Relaxed structures from a DFT study of interstitial B at the coincidence interface of tetragonal MoSi2(110) with Ta-terminated WC-type TaN(0001)

They can include metastable forms and reference structures, such as a clean host or a free molecule. Learned potentials proposed many of the starting structures, and made any amorphous part.

A periodic cell (BMo24N27Si48Ta36), relaxed in r2SCAN with the first 30 atoms held:
136
Lattice="9.0347 0 0 4.4959 7.8367 0 -0.1181 0.2051 24.6637" pbc="T T T"
Si 6.396 1.415 0.064
Si 6.456 6.654 0.063
N 3.025 5.264 20.648
N 9.002 5.301 20.585
N 1.533 2.676 20.651
N 4.552 2.669 20.668
N 7.564 2.652 20.658
N 6.036 5.262 20.691
N 4.522 7.891 20.704
N 7.547 7.896 20.689
N 10.575 7.888 20.663
Ta 10.449 4.485 22.004
Ta 9.118 1.787 22.111
Ta 3.07 1.867 22.112
Ta 4.491 4.326 22.139
Ta 7.537 4.374 22.051
Ta 9.072 7.039 22.062
Ta 12.073 6.965 22.113
Ta 6.097 1.79 22.206
Ta 6.049 6.993 22.217
Si 8.618 5.545 24.273
Si 1.763 1.58 24.407
Si 4.114 2.877 24.397
Si 8.509 3.006 24.384
Si 4.082 5.661 24.409
Si 10.723 6.897 24.375
Mo 4.014 0.326 24.519
Mo 8.524 0.362 24.508
Mo 10.94 4.186 24.495
Mo 6.291 4.3 24.497
Si 9.851 3.404 2.022
Si 3.051 4.699 2.042
Si 0.79 0.791 2.063
Si 5.287 0.77 2.134
Mo 3.061 2.086 2.079
Mo 7.584 2.112 2.081
Si 5.314 3.412 2.066
Si 7.572 4.708 2.053
Mo 5.291 6.013 2.1
Mo 9.831 6.003 2.052
Si 7.584 7.33 2.134
Si 12.075 7.321 2.069
Mo 4.211 0.131 4.347
Mo 8.724 0.14 4.336
Si 1.96 1.458 4.325
Si 6.484 1.456 4.343
Si 4.183 2.744 4.325
Si 8.717 2.748 4.34
Mo 6.459 4.056 4.331
Mo 10.975 4.058 4.33
Si 8.729 5.363 4.321
Si 6.432 6.657 4.348
Si 10.955 6.653 4.316
Si 4.199 5.365 4.35
Si 0.833 0.788 6.578
Si 5.341 0.788 6.591
Mo 3.096 2.095 6.595
Mo 7.611 2.097 6.596
Si 5.356 3.407 6.581
Si 9.885 3.41 6.602
Si 3.071 4.695 6.601
Si 7.585 4.697 6.58
Mo 5.341 6.015 6.601
Mo 9.854 6.019 6.581
Si 7.604 7.335 6.61
Si 12.132 7.332 6.59
Mo 8.77 0.14 8.847
Mo 6.487 4.045 8.845
Si 8.765 5.38 8.795
Si 10.969 6.649 8.798
Mo 4.238 0.155 8.864
Si 6.5 1.44 8.861
Si 1.992 1.473 8.895
Si 8.758 2.724 8.854
Si 4.236 2.763 8.864
Mo 11.009 4.057 8.856
Si 4.238 5.358 8.877
Si 6.473 6.67 8.858
Si 7.747 4.526 10.874
Si 12.115 7.274 10.868
Mo 9.853 5.982 11.043
Mo 7.634 2.038 11.102
Mo 3.194 2.238 11.092
Mo 5.411 6.014 11.103
Si 7.554 7.617 11.081
Si 5.432 0.663 11.231
Si 9.891 3.345 11.216
Si 5.473 3.398 11.224
Si 3.057 4.82 11.229
Si 0.834 0.742 11.315
B 7.601 6.014 12.139
Ta 12.058 7.037 13.408
Ta 5.926 1.802 13.521
Ta 7.368 4.291 13.475
Ta 4.393 4.375 13.491
Ta 10.578 4.397 13.512
Ta 9.068 7.094 13.543
Ta 2.939 1.719 13.618
Ta 8.999 1.838 13.577
Ta 5.954 7.032 13.592
N 9.026 5.284 14.941
N 7.509 2.622 14.997
N 1.474 2.668 15.006
N 4.466 2.656 14.987
N 2.999 5.283 14.96
N 5.975 5.263 14.954
N 7.496 7.844 15.021
N 4.482 7.891 14.995
N 10.52 7.906 14.979
Ta 2.999 1.785 16.417
Ta 6.013 1.787 16.394
Ta 9.026 1.787 16.407
Ta 4.501 4.398 16.38
Ta 7.514 4.398 16.363
Ta 10.52 4.408 16.37
Ta 6 7.006 16.413
Ta 9.018 7.005 16.386
Ta 12.029 7.017 16.37
N 1.504 2.661 17.826
N 4.523 2.661 17.833
N 7.524 2.657 17.823
N 3.008 5.28 17.805
N 6.013 5.273 17.821
N 9.022 5.273 17.794
N 4.503 7.88 17.831
N 7.509 7.881 17.835
N 10.536 7.889 17.818
Ta 7.527 4.406 19.224
Ta 10.54 4.408 19.218
Ta 9.028 7.023 19.232
Ta 12.049 7.012 19.248
Ta 3.025 1.791 19.265
Ta 6.044 1.789 19.268
Ta 9.053 1.79 19.257
Ta 4.523 4.405 19.257
Ta 6.021 7.016 19.283

A periodic cell (BMo24N27Si48Ta36), relaxed in r2SCAN with the first 30 atoms held:
136
Lattice="9.0347 0 0 4.4959 7.8367 0 -0.1181 0.2051 24.6637" pbc="T T T"
Si 6.396 1.415 0.064
Si 6.456 6.654 0.063
N 3.025 5.264 20.648
N 9.002 5.301 20.585
N 1.533 2.676 20.651
N 4.552 2.669 20.668
N 7.564 2.652 20.658
N 6.036 5.262 20.691
N 4.522 7.891 20.704
N 7.547 7.896 20.689
N 10.575 7.888 20.663
Ta 10.449 4.485 22.004
Ta 9.118 1.787 22.111
Ta 3.07 1.867 22.112
Ta 4.491 4.326 22.139
Ta 7.537 4.374 22.051
Ta 9.072 7.039 22.062
Ta 12.073 6.965 22.113
Ta 6.097 1.79 22.206
Ta 6.049 6.993 22.217
Si 8.618 5.545 24.273
Si 1.763 1.58 24.407
Si 4.114 2.877 24.397
Si 8.509 3.006 24.384
Si 4.082 5.661 24.409
Si 10.723 6.897 24.375
Mo 4.014 0.326 24.519
Mo 8.524 0.362 24.508
Mo 10.94 4.186 24.495
Mo 6.291 4.3 24.497
Si 9.839 3.416 2.018
Si 3.041 4.712 2.039
Si 7.561 4.721 2.05
Mo 9.82 6.015 2.046
Si 0.779 0.804 2.058
Si 5.276 0.783 2.13
Mo 3.05 2.098 2.071
Mo 7.574 2.124 2.075
Si 5.303 3.424 2.061
Mo 5.279 6.026 2.093
Si 7.572 7.343 2.131
Si 12.062 7.333 2.066
Mo 4.189 0.156 4.339
Mo 8.701 0.165 4.323
Si 1.938 1.483 4.316
Si 6.46 1.48 4.341
Si 4.166 2.77 4.31
Si 8.694 2.773 4.332
Mo 6.437 4.081 4.319
Mo 10.953 4.082 4.318
Si 4.179 5.39 4.344
Si 8.705 5.386 4.311
Si 6.41 6.682 4.341
Si 10.932 6.678 4.309
Si 0.798 0.824 6.562
Si 5.305 0.823 6.604
Mo 3.068 2.137 6.572
Mo 7.577 2.134 6.582
Si 5.323 3.445 6.57
Si 9.851 3.448 6.587
Si 3.04 4.734 6.59
Si 7.553 4.735 6.574
Mo 5.31 6.05 6.586
Mo 9.819 6.051 6.564
Si 7.575 7.368 6.595
Si 12.098 7.367 6.565
Mo 8.739 0.185 8.808
Si 1.995 1.532 8.794
Si 8.708 2.793 8.848
Mo 6.44 4.102 8.827
Mo 10.964 4.113 8.838
Si 8.715 5.424 8.799
Si 10.916 6.686 8.754
Mo 4.205 0.2 8.851
Si 6.455 1.488 8.851
Si 4.205 2.807 8.879
Si 4.193 5.41 8.861
Si 6.444 6.726 8.864
Si 11.97 7.324 10.841
Si 0.996 0.952 10.94
Si 7.567 4.819 10.886
Mo 7.616 2.067 11.046
Mo 3.106 2.285 11.085
Mo 9.782 6.034 11.065
Mo 5.319 6.083 11.106
Si 5.298 0.736 11.237
Si 5.474 3.438 11.21
Si 9.764 3.463 11.199
Si 2.994 4.836 11.249
Si 7.562 7.438 11.409
B 8.825 0.109 12.179
Ta 7.503 4.408 13.405
Ta 5.976 1.822 13.51
Ta 10.601 4.333 13.526
Ta 4.413 4.359 13.484
Ta 11.97 6.943 13.516
Ta 3.01 1.643 13.612
Ta 9.041 1.816 13.562
Ta 5.943 7.018 13.609
Ta 9.057 7.007 13.58
N 7.532 2.632 14.945
N 6.004 5.261 14.945
N 9.027 5.255 14.943
N 1.52 2.627 15.008
N 4.502 2.641 14.987
N 3.019 5.248 14.982
N 7.509 7.824 15.047
N 4.5 7.874 15.044
N 10.531 7.877 14.994
Ta 3.019 1.765 16.419
Ta 6.03 1.776 16.389
Ta 9.042 1.774 16.407
Ta 4.522 4.381 16.379
Ta 7.527 4.385 16.352
Ta 10.538 4.382 16.373
Ta 6.012 6.993 16.427
Ta 9.027 6.992 16.403
Ta 12.04 7.003 16.398
N 1.516 2.65 17.827
N 4.537 2.649 17.833
N 7.533 2.65 17.817
N 3.019 5.264 17.813
N 6.025 5.258 17.822
N 9.03 5.256 17.797
N 4.515 7.874 17.845
N 7.518 7.872 17.846
N 10.543 7.885 17.828
Ta 7.532 4.399 19.222
Ta 10.545 4.401 19.219
Ta 9.034 7.018 19.237
Ta 3.031 1.786 19.266
Ta 6.05 1.785 19.267
Ta 9.059 1.786 19.257
Ta 4.529 4.399 19.257
Ta 6.027 7.01 19.288
Ta 12.054 7.007 19.256

A periodic cell (BMo24N27Si48Ta36), relaxed in r2SCAN with the first 30 atoms held:
136
Lattice="9.0347 0 0 4.4959 7.8367 0 -0.1181 0.2051 24.6637" pbc="T T T"
Si 6.396 1.415 0.064
Si 6.456 6.654 0.063
N 3.025 5.264 20.648
N 9.002 5.301 20.585
N 1.533 2.676 20.651
N 4.552 2.669 20.668
N 7.564 2.652 20.658
N 6.036 5.262 20.691
N 4.522 7.891 20.704
N 7.547 7.896 20.689
N 10.575 7.888 20.663
Ta 10.449 4.485 22.004
Ta 9.118 1.787 22.111
Ta 3.07 1.867 22.112
Ta 4.491 4.326 22.139
Ta 7.537 4.374 22.051
Ta 9.072 7.039 22.062
Ta 12.073 6.965 22.113
Ta 6.097 1.79 22.206
Ta 6.049 6.993 22.217
Si 8.618 5.545 24.273
Si 1.763 1.58 24.407
Si 4.114 2.877 24.397
Si 8.509 3.006 24.384
Si 4.082 5.661 24.409
Si 10.723 6.897 24.375
Mo 4.014 0.326 24.519
Mo 8.524 0.362 24.508
Mo 10.94 4.186 24.495
Mo 6.291 4.3 24.497
Si 9.864 3.335 2.018
Si 3.067 4.63 2.04
Mo 9.844 5.936 2.048
Si 0.801 0.724 2.064
Si 5.301 0.699 2.132
Mo 3.073 2.016 2.075
Mo 7.597 2.045 2.082
Si 5.326 3.345 2.065
Si 7.585 4.643 2.052
Mo 5.306 5.944 2.096
Si 7.599 7.259 2.135
Si 12.086 7.254 2.064
Si 1.984 1.323 4.321
Si 6.508 1.322 4.343
Si 4.209 2.611 4.323
Si 8.74 2.615 4.334
Mo 6.484 3.925 4.328
Mo 11 3.925 4.32
Si 4.225 5.234 4.343
Si 8.755 5.232 4.317
Si 6.46 6.528 4.345
Si 10.981 6.522 4.313
Mo 8.734 7.835 4.347
Mo 13.244 7.845 4.33
Si 0.869 0.595 6.582
Si 5.379 0.589 6.607
Mo 3.129 1.901 6.59
Mo 7.651 1.903 6.593
Si 5.393 3.215 6.566
Si 9.915 3.21 6.567
Si 3.106 4.5 6.592
Si 7.623 4.508 6.58
Mo 5.373 5.827 6.589
Mo 9.898 5.82 6.575
Si 7.643 7.14 6.611
Si 12.166 7.143 6.58
Si 4.3 2.464 8.848
Mo 6.536 3.806 8.822
Mo 11.064 3.785 8.822
Si 4.291 5.11 8.814
Si 8.825 5.121 8.791
Si 11.02 6.399 8.804
Si 2.044 1.184 8.896
Si 6.552 1.21 8.868
Si 8.81 2.502 8.864
Si 6.526 6.42 8.874
Mo 8.791 7.709 8.854
Mo 13.313 7.738 8.855
Si 3.269 4.142 10.919
Si 7.743 4.421 10.854
Si 12.113 7.157 10.88
Mo 3.285 1.703 11.09
Mo 7.702 1.867 11.106
Mo 5.374 5.704 11.064
Mo 9.932 5.704 11.07
Si 5.486 0.443 11.239
Si 0.883 0.545 11.243
Si 5.531 3.19 11.233
Si 7.659 6.907 11.222
Si 10.018 3.098 11.396
B 12.103 5.616 12.101
Ta 7.499 4.521 13.389
Ta 5.914 1.876 13.508
Ta 4.468 4.526 13.525
Ta 6.044 7.178 13.513
Ta 8.989 7.253 13.511
Ta 12.042 7.26 13.515
Ta 8.985 1.907 13.598
Ta 2.865 2.013 13.619
Ta 10.536 4.598 13.573
N 7.497 2.771 14.943
N 5.981 5.388 14.921
N 9.013 5.399 14.937
N -0.001 0.161 15.008
N 2.992 0.178 14.998
N 6.006 0.175 14.981
N 4.481 2.771 14.994
N 10.468 2.805 15.042
N 2.997 5.39 15.021
Ta 7.505 4.498 16.345
Ta 2.992 1.886 16.418
Ta 6.005 1.889 16.383
Ta 9.016 1.888 16.413
Ta 4.498 4.494 16.393
Ta 10.518 4.505 16.4
Ta 5.999 7.105 16.394
Ta 9.004 7.109 16.374
Ta 12.026 7.108 16.394
N 1.5 2.724 17.833
N 4.522 2.724 17.835
N 7.515 2.728 17.814
N 3.008 5.341 17.825
N 6.013 5.343 17.816
N 9.01 5.344 17.795
N 4.507 7.942 17.836
N 7.505 7.947 17.829
N 10.526 7.956 17.818
Ta 7.523 4.444 19.219
Ta 10.536 4.444 19.225
Ta 9.026 7.058 19.231
Ta 3.025 1.824 19.264
Ta 6.042 1.823 19.265
Ta 9.052 1.824 19.257
Ta 4.524 4.44 19.26
Ta 12.049 7.047 19.254
Ta 6.021 7.051 19.278

A periodic cell (BMo24N27Si48Ta36), relaxed in r2SCAN with the first 30 atoms held:
136
Lattice="9.0347 0 0 4.4959 7.8367 0 -0.1181 0.2051 24.6637" pbc="T T T"
Si 6.396 1.415 0.064
Si 6.456 6.654 0.063
N 3.025 5.264 20.648
N 9.002 5.301 20.585
N 1.533 2.676 20.651
N 4.552 2.669 20.668
N 7.564 2.652 20.658
N 6.036 5.262 20.691
N 4.522 7.891 20.704
N 7.547 7.896 20.689
N 10.575 7.888 20.663
Ta 10.449 4.485 22.004
Ta 9.118 1.787 22.111
Ta 3.07 1.867 22.112
Ta 4.491 4.326 22.139
Ta 7.537 4.374 22.051
Ta 9.072 7.039 22.062
Ta 12.073 6.965 22.113
Ta 6.097 1.79 22.206
Ta 6.049 6.993 22.217
Si 8.618 5.545 24.273
Si 1.763 1.58 24.407
Si 4.114 2.877 24.397
Si 8.509 3.006 24.384
Si 4.082 5.661 24.409
Si 10.723 6.897 24.375
Mo 4.014 0.326 24.519
Mo 8.524 0.362 24.508
Mo 10.94 4.186 24.495
Mo 6.291 4.3 24.497
Si 9.864 3.394 2.022
Si 3.066 4.69 2.041
Si 0.803 0.783 2.064
Si 5.301 0.76 2.136
Mo 3.075 2.077 2.077
Mo 7.596 2.103 2.079
Si 5.328 3.403 2.069
Si 7.586 4.7 2.054
Mo 5.305 6.005 2.099
Mo 9.844 5.995 2.051
Si 7.598 7.32 2.135
Si 12.087 7.312 2.071
Mo 4.237 0.114 4.348
Mo 8.749 0.123 4.335
Si 1.985 1.44 4.326
Si 6.507 1.438 4.348
Si 4.211 2.726 4.326
Si 8.741 2.731 4.339
Mo 6.486 4.04 4.33
Mo 11.001 4.041 4.323
Si 4.228 5.35 4.348
Si 8.755 5.345 4.323
Si 6.459 6.641 4.35
Si 10.98 6.638 4.318
Si 0.87 0.763 6.578
Si 5.375 0.761 6.614
Mo 3.132 2.074 6.59
Mo 7.646 2.073 6.594
Si 5.396 3.385 6.587
Si 9.921 3.382 6.595
Si 3.112 4.675 6.576
Si 7.622 4.676 6.586
Mo 5.381 5.99 6.599
Mo 9.892 5.99 6.577
Si 7.645 7.309 6.615
Si 12.168 7.308 6.595
Mo 8.818 0.106 8.84
Si 8.788 2.7 8.837
Mo 11.06 4.025 8.826
Si 8.81 5.343 8.806
Si 11.016 6.616 8.799
Mo 4.291 0.115 8.866
Si 2.061 1.409 8.887
Si 6.55 1.415 8.88
Si 4.294 2.723 8.855
Mo 6.539 4.024 8.86
Si 4.281 5.334 8.863
Si 6.519 6.652 8.883
Si 7.609 4.871 10.934
Si 12.15 7.278 10.872
Si 10.111 3.156 10.968
Mo 9.913 5.953 11.043
Mo 7.728 2.041 11.103
Mo 3.292 2.158 11.068
Mo 5.392 5.978 11.116
Si 5.466 0.617 11.206
Si 5.521 3.393 11.234
Si 3.108 4.765 11.199
Si 7.638 7.382 11.347
Si 0.932 0.706 11.363
B 8.841 3.928 12.185
Ta 12.037 7.072 13.415
Ta 5.858 1.77 13.493
Ta 7.154 4.329 13.478
Ta 4.365 4.377 13.501
Ta 10.65 4.376 13.491
Ta 2.909 1.669 13.591
Ta 8.944 1.876 13.578
Ta 5.955 7.011 13.605
Ta 9.023 6.977 13.553
N 4.43 2.641 14.975
N 1.459 2.677 14.99
N 7.452 2.654 14.966
N 2.984 5.296 14.986
N 5.934 5.313 15.025
N 9.015 5.307 14.975
N 7.47 7.844 15.033
N 4.455 7.912 14.987
N 10.483 7.905 14.957
Ta 2.978 1.788 16.411
Ta 5.988 1.795 16.382
Ta 9.004 1.8 16.399
Ta 4.476 4.407 16.389
Ta 7.491 4.414 16.362
Ta 10.501 4.421 16.365
Ta 5.977 7.02 16.426
Ta 8.998 7.012 16.392
Ta 12.009 7.029 16.37
N 1.489 2.667 17.82
N 4.508 2.663 17.83
N 7.508 2.664 17.816
N 2.992 5.287 17.809
N 5.998 5.281 17.831
N 9.01 5.277 17.797
N 4.486 7.891 17.832
N 7.495 7.888 17.842
N 10.521 7.896 17.816
Ta 7.519 4.409 19.224
Ta 10.531 4.41 19.216
Ta 9.021 7.026 19.233
Ta 12.041 7.016 19.247
Ta 3.018 1.793 19.263
Ta 6.036 1.792 19.264
Ta 9.045 1.794 19.253
Ta 4.516 4.407 19.259
Ta 6.014 7.02 19.287

A periodic cell (BMo24N27Si48Ta36), relaxed in r2SCAN with the first 30 atoms held:
136
Lattice="9.0347 0 0 4.4959 7.8367 0 -0.1181 0.2051 24.6637" pbc="T T T"
Si 6.396 1.415 0.064
Si 6.456 6.654 0.063
N 3.025 5.264 20.648
N 9.002 5.301 20.585
N 1.533 2.676 20.651
N 4.552 2.669 20.668
N 7.564 2.652 20.658
N 6.036 5.262 20.691
N 4.522 7.891 20.704
N 7.547 7.896 20.689
N 10.575 7.888 20.663
Ta 10.449 4.485 22.004
Ta 9.118 1.787 22.111
Ta 3.07 1.867 22.112
Ta 4.491 4.326 22.139
Ta 7.537 4.374 22.051
Ta 9.072 7.039 22.062
Ta 12.073 6.965 22.113
Ta 6.097 1.79 22.206
Ta 6.049 6.993 22.217
Si 8.618 5.545 24.273
Si 1.763 1.58 24.407
Si 4.114 2.877 24.397
Si 8.509 3.006 24.384
Si 4.082 5.661 24.409
Si 10.723 6.897 24.375
Mo 4.014 0.326 24.519
Mo 8.524 0.362 24.508
Mo 10.94 4.186 24.495
Mo 6.291 4.3 24.497
Si 9.819 3.415 2.02
Si 3.019 4.71 2.045
Mo 9.799 6.013 2.049
Si 0.758 0.802 2.062
Si 5.255 0.782 2.13
Mo 3.028 2.095 2.075
Mo 7.553 2.123 2.081
Si 5.282 3.421 2.063
Si 7.54 4.718 2.054
Mo 5.259 6.024 2.094
Si 7.551 7.341 2.134
Si 12.042 7.331 2.067
Mo 4.149 0.153 4.341
Mo 8.662 0.16 4.329
Si 1.897 1.479 4.322
Si 6.422 1.476 4.342
Si 4.122 2.764 4.324
Si 8.658 2.769 4.339
Mo 6.397 4.077 4.327
Mo 10.913 4.078 4.325
Si 4.137 5.386 4.346
Si 8.668 5.382 4.319
Si 6.369 6.678 4.342
Si 10.894 6.674 4.314
Si 0.743 0.819 6.582
Si 5.247 0.816 6.603
Mo 3.002 2.127 6.591
Mo 7.524 2.123 6.587
Si 5.266 3.439 6.569
Si 9.795 3.438 6.603
Si 2.978 4.728 6.599
Si 7.498 4.729 6.582
Mo 5.249 6.048 6.593
Mo 9.766 6.049 6.574
Si 7.508 7.361 6.58
Si 12.042 7.36 6.579
Mo 4.116 0.194 8.824
Mo 8.663 0.173 8.848
Si 6.387 1.493 8.819
Mo 6.375 4.09 8.827
Mo 10.884 4.103 8.848
Si 8.655 5.422 8.797
Si 10.855 6.689 8.804
Si 1.866 1.501 8.896
Si 4.097 2.815 8.855
Si 8.639 2.78 8.872
Si 4.131 5.39 8.86
Si 6.377 6.71 8.866
Si 7.532 4.799 10.866
Si 12.092 7.212 10.868
Si 5.059 1.035 10.951
Mo 7.466 2.089 11.058
Mo 2.941 2.277 11.097
Mo 5.301 6.023 11.102
Mo 9.746 6.044 11.07
Si 0.775 0.749 11.226
Si 5.37 3.46 11.216
Si 9.643 3.468 11.223
Si 2.976 4.803 11.246
Si 7.53 7.424 11.418
B 6.271 0.107 12.102
Ta 7.563 4.428 13.394
Ta 6.067 1.816 13.542
Ta 9.134 1.85 13.504
Ta 4.468 4.364 13.511
Ta 10.664 4.361 13.513
Ta 12.16 6.987 13.5
Ta 3.082 1.64 13.607
Ta 6.012 7.006 13.603
Ta 9.131 7.027 13.579
N 7.569 2.648 14.931
N 6.054 5.267 14.945
N 9.081 5.274 14.937
N 1.569 2.642 14.989
N 4.549 2.649 14.998
N 3.051 5.263 14.982
N 7.56 7.829 15.045
N 4.548 7.887 15
N 10.583 7.89 15.021
Ta 7.564 4.394 16.348
Ta 3.055 1.773 16.417
Ta 6.065 1.784 16.4
Ta 9.078 1.784 16.385
Ta 4.555 4.388 16.382
Ta 10.573 4.392 16.369
Ta 6.052 7 16.419
Ta 9.068 7.002 16.405
Ta 12.076 7.013 16.391
N 1.539 2.653 17.818
N 4.56 2.656 17.837
N 7.563 2.656 17.812
N 3.043 5.27 17.812
N 6.051 5.266 17.819
N 9.056 5.262 17.796
N 4.539 7.883 17.835
N 7.543 7.878 17.843
N 10.568 7.888 17.831
Ta 7.546 4.402 19.22
Ta 10.558 4.404 19.217
Ta 9.047 7.02 19.238
Ta 3.043 1.788 19.265
Ta 6.063 1.788 19.269
Ta 9.072 1.789 19.251
Ta 4.542 4.403 19.258
Ta 6.039 7.014 19.284
Ta 12.068 7.011 19.254

A slab (BMo24N27Si48Ta36), relaxed in r2SCAN with the first 30 atoms held:
136
Lattice="9.0347 0 0 4.4959 7.8367 0 0 0 35.28" pbc="T T F"
N 6.079 0.051 13.647
N 7.564 2.652 13.641
N 10.568 2.676 13.634
N 3.025 5.264 13.631
N 9.002 5.301 13.569
N 3.051 0.059 13.673
N 9.061 0.054 13.688
N 4.552 2.669 13.652
N 6.036 5.262 13.674
Ta 7.537 4.374 15.035
Ta 10.449 4.485 14.988
Ta 9.072 7.039 15.046
Ta 9.118 1.787 15.095
Ta 3.07 1.867 15.096
Ta 4.491 4.326 15.123
Ta 12.073 6.965 15.097
Ta 6.097 1.79 15.19
Ta 6.049 6.993 15.201
Si 8.618 5.545 17.257
Si 1.763 1.58 17.391
Si 4.114 2.877 17.381
Si 8.509 3.006 17.367
Si 4.082 5.661 17.393
Si 10.723 6.897 17.359
Mo 4.014 0.326 17.503
Mo 8.524 0.362 17.492
Mo 10.94 4.186 17.479
Mo 6.291 4.3 17.481
Si 6.278 1.62 17.712
Si 6.337 6.859 17.71
B 1.532 0.922 5.239
Ta 3.08 1.821 6.484
Ta 6.048 1.804 6.514
Ta 9.017 1.82 6.483
Ta 4.543 4.403 6.514
Ta 7.539 4.403 6.51
Ta 10.56 4.472 6.508
Ta 6.035 6.97 6.487
Ta 9.101 6.989 6.51
Ta 12.006 6.99 6.513
N 9.06 0.05 7.949
N 3.045 0.051 7.948
N 10.564 2.67 7.944
N 6.055 0.048 7.974
N 4.569 2.682 7.975
N 7.523 2.681 7.972
N 6.037 5.247 7.974
N 9.055 5.282 7.968
N 12.059 5.283 7.972
Ta 3.035 1.793 9.354
Ta 6.049 1.791 9.372
Ta 9.062 1.792 9.352
Ta 4.533 4.408 9.371
Ta 7.548 4.409 9.361
Ta 10.559 4.401 9.355
Ta 6.033 7.022 9.36
Ta 9.04 7.024 9.36
Ta 12.063 7.023 9.367
N 0.037 0.052 10.803
N 3.032 0.055 10.799
N 6.056 0.058 10.804
N 1.53 2.659 10.789
N 4.544 2.662 10.808
N 7.55 2.658 10.798
N 3.03 5.279 10.798
N 6.034 5.286 10.803
N 9.047 5.281 10.784
Ta 3.037 1.793 12.235
Ta 6.055 1.791 12.25
Ta 9.066 1.792 12.228
Ta 4.535 4.407 12.241
Ta 7.539 4.409 12.21
Ta 10.551 4.409 12.201
Ta 9.039 7.026 12.213
Ta 12.061 7.016 12.233
Ta 6.034 7.021 12.256
Si 0.653 0.995 19.723
Mo 2.922 2.288 19.727
Mo 7.446 2.316 19.733
Si 5.176 3.614 19.724
Si 9.712 3.608 19.679
Si 2.913 4.903 19.702
Si 7.435 4.912 19.716
Mo 5.153 6.217 19.746
Mo 9.691 6.207 19.702
Si 11.935 7.523 19.728
Si 5.151 0.976 19.79
Si 7.444 7.532 19.792
Mo 4.056 0.336 22.002
Mo 8.567 0.343 21.988
Si 1.8 1.659 21.99
Si 6.325 1.659 22.009
Si 4.032 2.95 21.991
Si 8.562 2.952 22.005
Mo 6.305 4.261 21.986
Mo 10.819 4.26 21.98
Si 4.042 5.568 22.012
Si 8.573 5.566 21.993
Si 6.278 6.864 22.012
Si 10.8 6.857 21.988
Mo 2.92 2.299 24.247
Mo 9.685 6.218 24.248
Si 0.656 0.989 24.261
Si 5.175 0.988 24.27
Mo 7.438 2.301 24.25
Si 5.183 3.611 24.261
Si 9.704 3.611 24.262
Si 2.901 4.905 24.262
Si 7.421 4.907 24.262
Mo 5.166 6.218 24.252
Si 7.43 7.527 24.27
Si 11.948 7.529 24.261
Mo 4.054 0.34 26.5
Mo 8.571 0.34 26.498
Si 1.808 1.657 26.544
Si 6.327 1.657 26.546
Si 4.03 2.943 26.544
Si 8.548 2.944 26.545
Mo 6.301 4.259 26.498
Mo 10.819 4.258 26.498
Si 4.055 5.574 26.545
Si 8.574 5.574 26.544
Si 6.277 6.861 26.547
Si 10.795 6.861 26.544
Mo 2.919 2.299 28.694
Mo 7.436 2.3 28.694
Mo 5.166 6.217 28.695
Mo 9.684 6.218 28.693
Si 0.635 0.976 28.779
Si 5.153 0.977 28.781
Si 5.202 3.622 28.779
Si 9.72 3.622 28.78
Si 2.883 4.895 28.78
Si 7.4 4.895 28.779
Si 7.45 7.541 28.781
Si 11.968 7.541 28.778
